Relaxed structures from a DFT study of interstitial H in amorphous In-Ga oxide (In:Ga = 2:1)

They can include metastable forms and reference structures, such as a clean host or a free molecule. Learned potentials proposed many of the starting structures, and made any amorphous part.

A periodic cell (Ga24HIn48O108, charge +1), relaxed in HSE06:
181
Lattice="13.2072 0 0 0 13.2072 0 0 0 13.2072" pbc="T T T"
O 4.369 11.982 0.017
O 12.88 0.81 0.128
Ga 12.62 7.658 0.099
O 4.801 7.699 0.249
Ga 1.487 0.35 0.292
O 12.94 3.817 0.382
In 5.424 5.697 0.363
O 0.705 8.975 0.365
O 9.783 11.395 0.42
In 1.661 5.115 0.517
O 3.807 4.232 0.664
Ga 11.387 4.746 0.805
O 6.508 9.891 0.984
In 11.257 12.819 0.993
O 9.984 1.221 1.162
In 7.851 11.479 1.182
In 7.114 2.837 1.409
O 12.039 6.395 1.438
Ga 3.542 11.278 1.427
O 2.274 6.898 1.479
O 1.793 12.018 1.467
O 5.312 1.76 1.713
O 6.794 4.855 1.65
In 0.183 10.566 1.678
O 8.75 7.43 1.823
O 3.501 9.488 1.844
O 1.766 1.412 1.944
In 3.404 2.906 2.248
In 13.128 2.668 2.272
In 5.48 8.842 2.327
O 1.472 4.111 2.395
O 11.191 3.857 2.45
O 12.011 11.724 2.584
O 7.223 12.799 2.687
Ga 9.295 8.839 2.9
O 8.786 10.528 2.886
O 11.977 1.234 3.12
In 10.029 1.973 3.135
In 7.692 6.132 3.075
Ga 11.52 6.715 3.124
O 5.707 6.97 3.085
O 3.981 12.155 3.057
Ga 2.356 0.077 3.173
O 8.124 2.769 3.185
In 2.371 8.244 3.197
O 0.634 9.296 3.215
O 11.059 8.484 3.296
In 5.58 0.563 3.46
O 3.557 1.385 3.887
O 3.705 4.12 3.954
O 10.067 5.931 4.138
O 6.107 9.863 4.065
In 1.439 5.172 4.197
O 12.762 6.154 4.333
In 8.185 11.899 4.322
O 8.411 8.048 4.439
O 1.103 12.794 4.409
In 12.085 12.784 4.407
O 9.751 0.077 4.477
In 4.79 5.811 4.537
O 2.854 6.707 4.504
O 0.039 3.451 4.724
In 12.477 9.253 4.73
O 3.276 9.53 4.716
O 6.992 5.276 4.895
O 5.959 2.078 4.979
In 11.389 4.402 4.952
In 4.67 11.097 4.973
O 9.958 2.901 5.231
In 7.782 3.197 5.236
O 6.33 12.625 5.245
Ga 9.793 7.264 5.434
Ga 7.073 9.049 5.399
O 11.633 10.965 5.398
In 3.993 2.774 5.554
O 0.782 8.34 5.924
O 8.276 10.399 5.999
O 11.205 8.186 6.111
In 1.849 0.153 6.211
Ga 2.438 9.045 6.233
O 3.742 12.591 6.181
O 12.024 0.552 6.301
In 9.953 0.869 6.424
O 2.147 2.194 6.389
Ga 0.731 3.323 6.432
O 4.446 4.856 6.437
O 1.331 5.101 6.412
O 6.357 7.671 6.397
Ga 6.184 0.856 6.526
O 7.945 1.486 6.812
Ga 7.236 5.962 6.757
O 8.956 6.613 6.915
O 5.533 10.334 6.91
O 11.668 5.286 6.972
In 12.895 6.998 7.034
In 10.521 10.443 7.039
O 7.539 4.068 7.175
O 2.142 10.522 7.301
O 4.924 2.089 7.391
In 2.864 5.988 7.428
O 3.498 8.003 7.439
In 7.433 11.416 7.735
O 9.459 12.195 7.668
O 12.87 2.948 7.856
In 4.034 11.525 7.954
O 0.975 12.977 8.02
H 8.052 8.932 8.098
O 5.994 12.883 8.053
In 5.407 4.12 8.241
In 5.461 8.481 8.226
O 12.355 10.212 8.157
In 12.455 0.974 8.337
Ga 0.673 11.189 8.307
O 10.304 1.638 8.406
O 6.444 6.013 8.471
O 1.31 7.104 8.547
O 9.955 9.061 8.537
In 8.455 2.745 8.617
Ga 11.852 4.311 8.559
O 7.388 9.377 8.649
In 9.953 6.771 8.688
O 11.911 7.299 8.975
O 3.766 5.233 9.092
O 10.154 4.606 9.296
In 2.426 8.808 9.35
O 4.189 9.938 9.343
In 5.031 1.138 9.372
O 6.411 2.784 9.508
Ga 11.758 9.166 9.589
O 3.449 12.722 9.607
O 11.917 12.756 9.733
O 1.406 10.521 9.822
In 9.822 13.141 9.818
O 12.85 4.777 10.032
O 8.255 11.715 10.044
O 3.586 2.396 10.255
O 5.433 7.617 10.296
In 8.793 9.564 10.287
In 0.401 6.682 10.421
O 8.905 7.227 10.394
O 0.223 1.649 10.512
O 8.513 1.593 10.463
In 7.063 6.197 10.487
Ga 4.054 6.346 10.521
In 2.207 0.883 10.633
O 8.031 4.376 10.849
O 10.725 10.2 10.796
O 13.007 8.666 10.917
O 2.598 7.379 11
O 5.564 13.165 10.995
Ga 9.846 4.426 11.196
In 4.141 11.258 11.151
Ga 7.183 2.728 11.308
O 6.093 10.48 11.27
Ga 7.025 12.095 11.36
Ga 12.514 0.208 11.454
In 13.189 3.419 11.561
O 4.858 5.101 11.591
O 1.072 12.593 11.725
O 10.637 0.259 11.843
O 10.906 3.063 11.797
In 0.737 10.419 11.772
Ga 3.815 3.429 11.884
O 2.002 4.032 11.943
O 2.784 10.04 12.153
O 5.585 2.61 12.295
O 8.452 9.219 12.276
In 6.331 8.781 12.407
O 0.316 6.314 12.459
O 7.125 6.741 12.541
Ga 9.798 1.738 12.59
Ga 10.711 10.205 12.635
O 2.95 1.184 12.657
O 10.215 5.472 12.719
O 8.21 2.641 12.912
In 9.157 7.313 12.917
In 5.164 0.665 13.013
O 12.362 11.107 13.017
O 7.212 12.879 12.985
In 2.773 8.242 13.16
O 10.969 8.44 13.163

A periodic cell (Ga24HIn48O108, charge +1), relaxed in r2SCAN:
181
Lattice="13.2072 0 0 0 13.2072 0 0 0 13.2072" pbc="T T T"
In 2.719 8.142 0.011
O 12.856 0.782 0.152
Ga 12.554 7.546 0.189
O 4.775 7.671 0.228
Ga 1.472 0.339 0.277
O 0.609 8.883 0.344
O 12.931 3.787 0.4
In 5.433 5.66 0.366
O 9.722 11.33 0.4
In 1.628 5.064 0.503
O 3.737 4.248 0.66
Ga 11.35 4.682 0.835
O 6.464 9.859 0.876
In 11.23 12.71 0.97
O 10.041 1.173 1.229
Ga 3.417 11.166 1.183
In 7.794 11.432 1.196
In 7.099 2.748 1.375
O 1.706 11.97 1.445
O 6.889 4.787 1.534
O 12.011 6.324 1.507
O 2.144 6.837 1.549
O 5.249 1.75 1.704
In 0.115 10.468 1.7
O 1.757 1.355 1.94
O 8.665 7.496 1.871
O 3.451 9.435 1.87
In 5.456 8.739 2.199
In 13.13 2.597 2.292
In 3.393 2.889 2.253
O 1.462 4.047 2.392
O 11.191 3.793 2.485
O 11.98 11.683 2.603
O 7.285 12.927 2.625
O 5.687 6.847 2.95
O 8.767 10.585 2.912
O 3.948 12.105 2.917
In 7.706 6.031 3.016
Ga 9.2 8.87 3.001
In 10.038 1.948 3.17
O 8.146 2.799 3.152
Ga 11.476 6.753 3.173
Ga 2.342 13.206 3.151
O 12.01 1.223 3.285
In 2.324 8.25 3.255
O 10.987 8.509 3.334
O 0.515 9.198 3.26
In 5.534 0.518 3.409
O 3.531 1.333 3.893
O 3.707 4.15 3.948
O 6.035 9.801 3.94
O 9.98 5.925 4.094
In 1.475 5.16 4.15
O 12.745 6.113 4.341
In 8.205 12.03 4.279
In 12.104 12.702 4.433
O 9.813 0.119 4.549
O 1.128 12.761 4.488
In 4.82 5.885 4.587
O 2.851 6.719 4.564
O 8.349 8.181 4.577
O 0.043 3.417 4.729
O 3.158 9.567 4.732
O 6.989 5.233 4.833
In 4.608 11.078 4.824
O 5.972 2.035 4.929
In 11.385 4.406 4.917
In 12.415 9.186 4.868
O 9.953 2.913 5.228
In 7.741 3.203 5.203
O 6.34 12.592 5.165
Ga 9.719 7.256 5.435
O 11.486 10.912 5.395
In 4.046 2.767 5.519
Ga 6.775 9.06 5.46
H 9.02 10.051 6.037
O 8.165 10.505 5.966
O 11.278 7.884 6.082
O 0.77 8.355 6.063
O 6.091 7.476 6.201
O 3.905 12.598 6.178
In 2.007 0.124 6.261
Ga 2.425 9.087 6.305
O 2.215 2.188 6.363
Ga 0.803 3.322 6.403
O 1.284 5.139 6.378
Ga 6.222 0.782 6.481
In 9.993 1.059 6.452
O 4.421 4.807 6.455
O 11.938 0.117 6.599
Ga 7.16 5.971 6.719
O 5.542 10.118 6.674
O 7.952 1.553 6.796
O 8.861 6.63 6.903
O 11.512 5.132 7.041
In 12.91 6.785 6.983
O 7.436 4.12 7.148
O 2.283 10.678 7.277
O 4.975 2.017 7.352
In 2.86 5.984 7.411
In 11.103 11.295 7.391
O 3.435 8.003 7.499
O 9.436 12.534 7.809
O 13.123 2.943 7.914
In 4.287 11.427 7.917
In 7.628 11.332 7.981
O 6.093 12.762 8.011
O 10.584 2.221 8.202
O 1.222 13.151 8.225
In 5.371 4.151 8.268
In 5.546 8.377 8.286
O 10.207 9.595 8.334
O 12.767 10.393 8.257
In 12.587 1.035 8.438
Ga 11.594 3.913 8.495
O 6.401 6.122 8.473
Ga 1.074 11.336 8.525
In 8.465 2.897 8.587
In 9.992 6.533 8.585
O 1.261 6.921 8.583
O 7.338 9.397 8.651
O 11.836 7.344 8.926
O 3.77 5.298 9.119
In 5.073 1.142 9.293
O 9.923 4.528 9.341
O 4.19 9.809 9.287
In 2.308 8.68 9.383
Ga 11.819 9.219 9.417
O 6.434 2.843 9.475
O 3.68 12.705 9.67
O 11.821 12.785 9.698
O 12.515 4.673 10.004
O 1.834 10.646 10.033
In 9.749 13.133 9.957
In 8.88 9.395 10.067
O 8.283 11.652 10.149
O 3.598 2.405 10.203
O 8.944 7.18 10.245
O 8.669 1.68 10.302
In 0.182 6.571 10.352
O 5.482 7.623 10.426
O 0.18 1.63 10.526
In 7.091 6.138 10.505
In 2.225 0.869 10.561
Ga 4.056 6.375 10.586
O 0.112 8.732 10.553
O 10.814 10.049 10.787
O 6.088 0.503 10.96
O 7.921 4.306 11.062
O 2.622 7.407 11.095
In 3.899 11.078 11.094
O 5.918 10.596 11.239
Ga 7.099 2.502 11.266
Ga 9.745 4.37 11.272
Ga 6.957 12.106 11.365
Ga 12.502 0.195 11.486
In 13.132 3.435 11.549
O 4.843 5.088 11.595
O 1.032 12.572 11.682
In 0.688 10.366 11.809
O 10.638 0.211 11.915
O 10.868 3.05 11.898
Ga 3.782 3.434 11.866
O 1.958 4.069 11.864
O 8.473 9.198 12.132
In 6.311 8.791 12.254
O 5.534 2.696 12.376
O 0.186 6.261 12.398
O 7.128 6.756 12.548
O 2.712 10.108 12.533
O 2.87 1.25 12.601
Ga 10.597 10.117 12.595
Ga 9.836 1.707 12.686
O 10.156 5.438 12.789
O 8.129 2.329 12.864
In 5.13 0.705 12.966
In 9.108 7.313 12.971
O 12.296 11.043 13.022
O 7.092 12.785 13.043
O 4.231 12.081 13.059
O 10.941 8.373 13.165

A periodic cell (Ga24HIn48O108, charge +1), relaxed in HSE06:
181
Lattice="13.2072 0 0 0 13.2072 0 0 0 13.2072" pbc="T T T"
O 13.074 3.819 0.213
Ga 12.536 7.527 0.187
O 4.766 7.675 0.217
Ga 1.501 0.302 0.285
O 12.878 0.825 0.265
O 0.582 8.891 0.333
In 5.428 5.675 0.364
O 9.682 11.319 0.357
In 1.68 5.068 0.528
Ga 11.346 4.561 0.55
O 3.761 4.276 0.719
O 6.509 9.804 0.9
In 11.192 12.664 0.954
Ga 3.401 11.153 1.185
In 7.782 11.415 1.211
O 9.954 1.05 1.309
In 7.074 2.766 1.428
O 11.957 6.23 1.407
O 1.695 11.941 1.447
O 2.134 6.86 1.5
O 6.858 4.797 1.558
O 5.242 1.744 1.718
In 0.106 10.457 1.688
O 1.815 1.316 1.932
O 8.644 7.485 1.905
O 3.456 9.425 1.87
In 13.083 2.482 2.007
In 3.369 2.867 2.249
O 11.193 3.651 2.171
In 5.443 8.742 2.214
O 1.402 3.972 2.374
O 11.994 11.698 2.578
O 7.23 12.872 2.64
O 8.792 10.587 2.923
O 3.931 12.083 2.93
In 7.661 6.041 3.035
O 5.656 6.863 2.99
Ga 9.207 8.865 3.021
Ga 11.418 6.628 3.074
In 10.09 1.994 3.159
O 8.169 2.801 3.162
In 2.302 8.218 3.225
O 0.515 9.193 3.239
Ga 2.347 13.189 3.167
O 12.053 1.281 3.324
O 10.975 8.403 3.326
In 5.513 0.502 3.425
O 3.535 1.297 3.935
O 3.678 4.084 3.948
O 6.03 9.791 3.953
In 1.386 5.078 4.146
O 9.967 5.856 4.092
O 12.691 6.045 4.269
In 8.197 12.043 4.275
In 12.11 12.716 4.401
In 4.75 5.809 4.533
O 2.79 6.635 4.47
O 1.123 12.77 4.493
O 9.811 0.116 4.557
O 8.379 8.205 4.609
O 3.153 9.507 4.718
O 6.942 5.242 4.841
In 12.405 9.124 4.821
In 4.579 11.042 4.824
O 5.986 2.042 4.924
O 0.027 3.446 4.877
In 11.401 4.43 5.061
O 9.97 2.929 5.215
In 7.75 3.211 5.191
O 6.319 12.602 5.172
Ga 9.742 7.228 5.406
O 11.558 10.896 5.352
In 4.059 2.751 5.525
Ga 6.781 9.092 5.486
O 0.767 8.326 6.034
O 8.146 10.544 5.985
O 11.297 7.849 6.07
H 8.972 10.051 6.068
In 2.001 0.187 6.234
O 3.817 12.505 6.189
O 6.194 7.537 6.315
Ga 2.434 9.021 6.289
In 10.002 1.069 6.436
O 2.237 2.223 6.408
O 4.413 4.804 6.447
O 1.277 5.183 6.446
Ga 6.248 0.79 6.476
Ga 0.832 3.364 6.509
O 11.92 0.113 6.59
Ga 7.18 5.966 6.73
O 5.486 10.116 6.652
O 7.972 1.542 6.792
O 8.917 6.537 6.867
In 12.926 6.825 7.039
O 7.467 4.095 7.124
O 11.543 5.149 7.119
O 4.989 1.998 7.345
In 11.078 11.284 7.308
O 2.289 10.509 7.393
In 2.871 5.971 7.456
O 3.472 7.96 7.484
O 9.474 12.558 7.842
In 4.288 11.407 7.916
O 13.147 2.925 8.004
In 7.67 11.404 8.02
O 6.086 12.761 8.002
O 10.592 2.247 8.172
O 1.21 13.125 8.172
In 5.392 4.138 8.251
In 5.571 8.402 8.282
O 10.184 9.634 8.303
O 12.713 10.482 8.286
In 12.586 1.004 8.413
Ga 11.607 3.901 8.539
O 6.423 6.039 8.484
Ga 1.074 11.324 8.521
In 8.472 2.882 8.576
In 10.002 6.498 8.573
O 1.271 6.992 8.612
O 7.31 9.493 8.662
O 11.81 7.388 8.923
O 3.785 5.267 9.133
In 5.085 1.129 9.29
In 2.357 8.738 9.34
O 4.221 9.821 9.303
O 9.942 4.507 9.387
Ga 11.777 9.277 9.405
O 6.445 2.823 9.46
O 3.686 12.699 9.684
O 11.829 12.898 9.786
O 12.548 4.728 9.998
In 8.856 9.38 10.041
In 9.765 13.156 10.015
O 8.88 7.197 10.127
O 1.828 10.672 10.057
O 3.604 2.383 10.182
O 8.29 11.701 10.178
O 8.708 1.722 10.315
In 0.146 6.683 10.349
O 5.506 7.619 10.386
In 7.085 6.132 10.511
In 2.26 0.839 10.594
O 0.251 1.677 10.568
Ga 4.067 6.389 10.573
O 0.047 8.806 10.554
O 10.75 10.064 10.771
O 6.102 0.508 10.963
O 7.887 4.297 11.087
O 2.674 7.48 11.06
In 3.899 11.073 11.109
Ga 7.102 2.492 11.266
Ga 9.698 4.399 11.29
O 5.904 10.594 11.287
In 0.227 3.554 11.404
Ga 6.948 12.101 11.383
Ga 12.512 0.308 11.537
O 4.895 5.122 11.585
O 0.994 12.607 11.729
Ga 3.865 3.462 11.794
O 2.139 4.226 11.816
In 0.676 10.386 11.815
O 10.658 0.316 11.975
O 8.45 9.164 12.095
O 10.753 3.195 12.234
In 6.311 8.779 12.262
O 5.513 2.683 12.354
O 0.246 6.325 12.359
O 2.698 10.123 12.544
O 2.858 1.252 12.599
O 10.192 5.605 12.625
O 7.129 6.757 12.551
Ga 10.594 10.113 12.579
Ga 9.781 1.727 12.822
O 8.049 2.276 12.912
In 5.138 0.703 12.979
In 9.092 7.35 13.013
O 12.275 11.055 13.012
O 4.192 12.103 13.068
O 7.042 12.752 13.068
In 2.709 8.151 13.182
O 10.933 8.404 13.205

A periodic cell (Ga24HIn48O108, charge +1), relaxed in r2SCAN:
181
Lattice="13.2072 0 0 0 13.2072 0 0 0 13.2072" pbc="T T T"
O 4.365 12.061 0.023
O 12.953 0.87 0.087
Ga 12.621 7.663 0.114
Ga 1.575 0.415 0.222
O 4.839 7.681 0.202
O 9.776 11.399 0.338
O 12.991 3.842 0.378
In 5.46 5.677 0.373
O 0.719 8.978 0.35
In 1.681 5.131 0.508
O 3.834 4.248 0.638
Ga 11.396 4.719 0.771
O 6.64 9.801 0.916
In 11.289 12.837 0.945
O 9.957 1.196 1.095
In 7.876 11.483 1.18
In 7.174 2.833 1.431
O 12.005 6.386 1.428
Ga 3.541 11.264 1.386
O 1.811 12.051 1.438
O 2.307 6.896 1.51
O 5.334 1.799 1.733
O 6.837 4.85 1.669
In 0.211 10.58 1.665
O 3.545 9.479 1.833
O 1.85 1.434 1.879
O 8.706 7.406 1.857
In 13.162 2.658 2.24
In 3.447 2.951 2.273
In 5.547 8.802 2.269
O 11.198 3.837 2.417
O 1.499 4.119 2.389
O 11.979 11.683 2.549
O 7.249 12.8 2.687
Ga 9.235 8.832 2.917
O 8.846 10.546 2.857
O 12.012 1.175 3.025
O 4.004 12.162 3.017
Ga 2.382 0.081 3.13
In 10.061 1.934 3.096
Ga 11.463 6.665 3.119
O 5.668 6.925 3.077
O 8.162 2.755 3.215
In 7.669 6.09 3.163
In 2.404 8.242 3.217
O 0.619 9.243 3.165
O 10.993 8.43 3.322
In 5.602 0.57 3.466
O 3.563 1.394 3.893
O 3.705 4.166 3.982
O 6.12 9.819 4.037
O 10.002 5.885 4.144
In 1.447 5.186 4.194
O 12.72 6.136 4.34
In 8.196 11.856 4.332
O 8.316 8.017 4.416
O 1.109 12.793 4.353
In 12.083 12.75 4.375
O 9.786 0.037 4.466
O 2.848 6.73 4.611
O 0.061 3.44 4.694
In 4.807 5.854 4.665
In 12.458 9.22 4.686
O 3.224 9.578 4.694
In 4.676 11.093 4.902
O 5.991 2.069 5.002
In 11.383 4.38 4.977
O 6.913 5.191 4.965
O 10.055 2.796 5.199
O 6.338 12.603 5.224
In 7.863 3.149 5.276
Ga 9.723 7.273 5.404
O 11.618 10.935 5.363
Ga 6.978 8.995 5.474
In 4.021 2.772 5.56
O 0.776 8.345 5.884
O 8.288 10.334 5.953
O 11.163 8.162 6.112
O 3.741 12.591 6.131
In 1.836 0.161 6.172
Ga 2.41 9.094 6.226
O 12.087 0.502 6.298
In 9.987 0.801 6.439
O 2.162 2.208 6.417
Ga 0.752 3.336 6.407
O 1.226 5.16 6.438
O 6.222 7.535 6.394
Ga 6.219 0.813 6.519
O 4.333 4.764 6.533
O 7.973 1.437 6.833
Ga 7.189 5.817 6.847
O 5.525 10.27 6.794
O 8.814 6.737 6.876
O 11.56 5.341 7.011
In 12.916 6.992 7.014
In 10.519 10.344 7.004
O 8.024 4.107 7.13
O 2.116 10.544 7.332
O 4.921 2.012 7.407
In 2.836 6.068 7.378
O 3.496 8.072 7.431
In 7.453 11.287 7.727
O 9.503 12.119 7.68
O 12.83 2.969 7.785
In 4.048 11.527 7.901
O 6.021 12.792 8.016
O 12.405 10.191 8.125
O 1.067 13.043 8.056
In 5.489 8.547 8.239
In 12.503 0.995 8.334
O 10.34 1.571 8.446
Ga 0.641 11.268 8.361
In 4.978 3.931 8.51
O 6.257 5.644 8.471
In 10.053 6.695 8.478
O 1.304 7.185 8.53
Ga 11.909 4.337 8.575
O 10.062 9.011 8.581
In 8.519 2.768 8.653
O 7.322 9.43 8.703
O 11.947 7.255 9.007
H 7.983 7.769 9.13
O 3.485 5.283 9.166
O 10.234 4.627 9.344
In 2.411 8.878 9.29
In 5.144 1.035 9.355
O 4.199 9.993 9.353
O 6.486 2.705 9.501
Ga 11.768 9.175 9.574
O 3.509 12.755 9.576
O 12.065 12.689 9.71
O 8.456 7.192 9.774
In 9.931 13.058 9.809
O 1.453 10.613 9.852
O 12.966 4.766 10.004
O 3.716 2.503 10.106
O 8.28 11.795 10.085
In 8.789 9.691 10.161
O 5.403 7.583 10.26
O 0.263 1.674 10.44
In 0.431 6.707 10.421
In 2.261 0.954 10.494
In 6.856 5.953 10.481
Ga 3.962 6.383 10.545
O 8.637 1.573 10.614
O 8.096 4.308 10.778
O 10.74 10.288 10.757
O 13.015 8.706 10.908
O 2.563 7.471 11.036
O 5.599 13.173 11.04
Ga 9.889 4.39 11.206
In 4.158 11.293 11.154
Ga 7.225 2.691 11.322
O 6.113 10.522 11.333
Ga 12.61 0.205 11.436
Ga 7.068 12.119 11.413
O 4.896 5.106 11.52
In 0.012 3.415 11.56
O 1.2 12.655 11.715
O 10.744 0.235 11.814
O 10.964 3.061 11.842
In 0.777 10.441 11.781
Ga 3.812 3.369 11.911
O 2.04 4.066 11.906
O 8.498 9.047 12.088
O 5.62 2.645 12.297
In 6.37 8.716 12.287
O 2.822 10.115 12.252
O 3.02 1.349 12.533
Ga 9.764 1.692 12.486
O 0.318 6.322 12.466
O 7.176 6.646 12.477
Ga 10.746 10.22 12.587
O 10.246 5.505 12.672
O 8.258 2.732 12.928
In 5.217 0.707 13.047
In 9.158 7.294 13.033
O 12.393 11.153 12.985
O 7.26 12.949 13.022
In 2.795 8.259 13.18
O 10.977 8.466 13.171

A periodic cell (Ga24HIn48O108, charge +1), relaxed in HSE06:
181
Lattice="13.2072 0 0 0 13.2072 0 0 0 13.2072" pbc="T T T"
O 10.977 8.49 0.037
O 4.377 11.995 0.049
Ga 12.606 7.633 0.094
O 13.132 3.847 0.199
O 4.826 7.708 0.194
Ga 1.516 0.31 0.304
O 12.906 0.86 0.258
O 9.717 11.384 0.299
In 5.455 5.72 0.404
O 0.695 8.966 0.356
Ga 11.403 4.604 0.484
In 1.728 5.146 0.542
O 3.853 4.27 0.701
O 6.675 9.754 0.927
In 11.219 12.74 0.963
In 7.835 11.468 1.177
O 9.921 1.092 1.263
O 11.989 6.28 1.317
Ga 3.521 11.256 1.422
In 7.106 2.815 1.472
O 2.311 6.919 1.485
O 1.775 11.974 1.468
O 6.856 4.843 1.631
O 5.292 1.762 1.743
In 0.165 10.53 1.682
O 8.744 7.401 1.834
O 3.533 9.47 1.84
O 1.831 1.364 1.934
In 13.095 2.535 1.981
O 11.2 3.708 2.116
In 3.387 2.896 2.249
In 5.52 8.806 2.252
O 1.434 4.037 2.361
O 11.994 11.706 2.57
O 7.181 12.739 2.697
O 8.862 10.53 2.843
Ga 9.303 8.824 2.88
Ga 11.484 6.551 3.011
O 5.677 6.912 3.011
In 7.691 6.096 3.097
O 3.966 12.135 3.058
Ga 2.357 0.053 3.198
O 12.038 1.275 3.202
In 10.091 1.993 3.156
O 8.16 2.759 3.213
In 2.381 8.228 3.203
O 0.617 9.246 3.203
O 11.026 8.328 3.327
In 5.561 0.533 3.477
O 3.547 1.358 3.929
O 3.665 4.098 3.956
O 6.11 9.807 4.019
O 10.051 5.802 4.073
In 1.41 5.098 4.176
O 12.728 6.078 4.271
In 8.203 11.87 4.301
O 8.4 8.001 4.389
O 1.101 12.769 4.427
In 12.079 12.751 4.395
O 9.758 0.055 4.475
In 4.766 5.792 4.516
O 2.82 6.656 4.497
In 12.46 9.149 4.717
O 3.26 9.514 4.702
O 0.065 3.471 4.852
O 6.931 5.24 4.89
In 4.678 11.059 4.938
O 5.967 2.057 4.976
In 11.416 4.388 5.075
O 9.986 2.89 5.247
In 7.795 3.178 5.244
O 6.331 12.599 5.241
Ga 9.82 7.211 5.315
O 11.603 10.883 5.334
Ga 7.08 9.01 5.379
In 4.007 2.756 5.55
O 0.807 8.318 5.913
O 8.289 10.372 5.908
O 11.219 8.064 6.117
In 1.869 0.183 6.203
Ga 2.464 9.024 6.235
O 3.731 12.557 6.164
O 11.995 0.458 6.316
In 9.926 0.791 6.436
O 4.406 4.818 6.431
O 6.357 7.644 6.377
Ga 6.195 0.818 6.52
O 2.182 2.215 6.46
Ga 0.789 3.367 6.527
O 1.291 5.179 6.505
O 7.945 1.468 6.807
Ga 7.21 5.943 6.751
O 8.969 6.499 6.768
O 5.509 10.308 6.834
In 12.994 6.95 7.048
In 10.516 10.434 7.008
O 11.637 5.303 7.051
O 7.548 4.047 7.169
O 4.939 2.056 7.389
In 2.913 6.021 7.439
O 3.566 8.015 7.431
O 2.181 10.462 7.359
In 7.401 11.305 7.665
O 9.426 12.143 7.662
O 12.89 2.93 7.908
In 4.078 11.525 7.94
O 6.003 12.841 8.044
O 1.003 12.984 8.02
O 12.376 10.266 8.133
In 5.358 4.077 8.232
In 5.552 8.525 8.238
In 12.452 0.942 8.295
Ga 0.712 11.193 8.308
O 10.309 1.63 8.388
O 6.347 5.953 8.433
In 10.088 6.766 8.43
O 10.06 9.054 8.536
In 8.445 2.739 8.592
Ga 11.872 4.285 8.605
O 1.37 7.172 8.566
O 7.338 9.49 8.711
O 11.972 7.301 8.969
O 3.725 5.212 9.128
H 8.044 7.807 9.17
O 10.188 4.589 9.326
In 2.483 8.869 9.312
In 5.056 1.114 9.361
O 4.237 9.978 9.364
O 6.407 2.781 9.521
Ga 11.763 9.207 9.554
O 3.472 12.71 9.61
O 8.536 7.207 9.768
O 1.412 10.545 9.849
O 11.931 12.851 9.797
In 9.85 0.019 9.879
O 12.934 4.834 9.993
In 8.805 9.788 10.137
O 3.602 2.391 10.234
O 8.308 11.868 10.157
O 5.422 7.615 10.305
In 0.428 6.774 10.419
O 8.565 1.676 10.455
In 6.895 6.037 10.502
Ga 4.01 6.36 10.532
In 2.247 0.845 10.633
O 0.297 1.705 10.559
O 10.751 10.289 10.752
O 8.032 4.358 10.881
O 12.95 8.71 10.934
O 5.566 0.001 11.024
O 2.614 7.456 11.006
Ga 9.838 4.444 11.18
In 4.166 11.259 11.172
Ga 7.204 2.704 11.322
O 6.115 10.54 11.348
In 0.355 3.543 11.427
Ga 7.031 12.155 11.419
Ga 12.536 0.322 11.502
O 4.972 5.143 11.552
Ga 3.934 3.466 11.812
In 0.722 10.435 11.784
O 1.035 12.63 11.765
O 10.686 0.396 11.911
O 2.239 4.269 11.851
O 8.517 9.073 12.036
O 10.828 3.244 12.178
O 2.773 10.101 12.206
O 5.591 2.623 12.297
In 6.381 8.735 12.286
O 0.395 6.36 12.439
O 10.313 5.689 12.469
O 7.181 6.708 12.502
O 2.942 1.187 12.647
Ga 10.708 10.191 12.576
Ga 9.796 1.78 12.768
In 5.146 0.685 13.043
O 8.158 2.581 12.963
In 9.167 7.338 13.002
O 12.341 11.12 13.027
O 7.18 12.93 13.051
In 2.78 8.264 13.152
